Relaxed structures: In0.6875Ga0.3125As0.8125P0.1875/InAs0.4375P0.5625 on InP(001)

Each layer is strained to the substrate's lattice, and an alloy is one quasirandom cell.

A superlattice of the two layers (As29Ga6In42P19), relaxed in r2SCAN:
96
Lattice="8.3226 0 0 0 8.3226 0 0 0 36.0203" pbc="T T T"
In 4.208 0.003 0.664
In 4.17 4.155 0.715
Ga 8.312 4.196 0.691
In 8.28 8.288 0.683
As 2.085 0.015 2.167
As 1.963 4.15 2.16
As 6.358 4.161 2.173
P 6.241 8.321 2.185
In 6.291 2.03 3.708
In 2.043 6.259 3.705
In 6.275 6.289 3.699
In 2.023 2.065 3.761
As 4.174 2.068 5.237
As 4.154 6.248 5.205
As 0.004 6.358 5.321
As 8.299 1.954 5.395
In 0.012 4.188 6.773
In 4.143 4.174 6.757
In 4.18 8.301 6.811
Ga 8.291 8.276 6.847
P 6.337 8.215 8.218
As 6.232 4.271 8.282
As 1.98 8.315 8.297
As 2.084 4.168 8.362
In 6.28 2.032 9.624
Ga 6.235 6.297 9.649
Ga 2.041 2.069 9.674
Ga 2.099 6.257 9.699
P 4.18 6.293 10.928
As 4.075 2.04 11.021
As 0.082 2.156 11.145
As 8.315 6.186 11.052
In 4.152 4.232 12.436
Ga 0.014 4.196 12.513
In 4.184 8.259 12.554
In 8.307 8.305 12.605
As 6.324 4.173 13.918
As 2.004 4.201 13.957
As 2.099 8.301 14.111
P 6.231 8.317 14.062
In 6.247 2.084 15.512
In 6.269 6.243 15.527
In 2.077 2.127 15.57
In 2.057 6.208 15.63
As 4.181 2.119 17.11
As 8.305 2.098 17.123
As 4.192 6.208 17.108
As 8.292 6.231 17.169
In 4.202 8.319 18.633
In 8.282 0.016 18.691
In 8.313 4.15 18.737
In 4.174 4.17 18.724
P 2.088 4.168 20.196
P 6.238 4.165 20.204
As 2.098 8.319 20.185
P 6.224 8.321 20.177
In 6.206 2.076 21.646
In 2.124 2.121 21.701
In 2.083 6.205 21.726
In 6.238 6.248 21.667
P 4.185 2.087 23.181
As 8.305 2.084 23.195
P 4.183 6.237 23.169
P 8.3 6.237 23.167
In 4.208 4.165 24.65
In 4.202 8.319 24.638
In 8.274 4.214 24.704
In 8.28 8.268 24.694
As 2.098 4.179 26.193
P 6.222 4.178 26.193
As 2.098 8.304 26.184
P 6.222 8.304 26.186
In 6.234 2.081 27.637
In 2.085 2.074 27.73
In 6.193 6.239 27.687
In 2.134 6.247 27.78
As 8.292 2.084 29.243
As 8.297 6.236 29.24
As 4.189 2.073 29.263
P 4.192 6.244 29.257
In 4.17 4.208 30.773
In 8.318 4.163 30.818
In 4.215 8.27 30.788
In 8.267 8.318 30.798
P 2.097 4.179 32.259
P 6.228 4.178 32.261
As 2.077 8.3 32.303
P 6.244 8.298 32.328
In 6.21 2.108 33.727
In 2.115 2.136 33.77
In 2.064 6.179 33.832
In 6.257 6.204 33.794
P 4.179 2.095 35.24
As 8.307 2.187 35.291
P 8.309 6.129 35.322
P 4.174 6.222 35.254
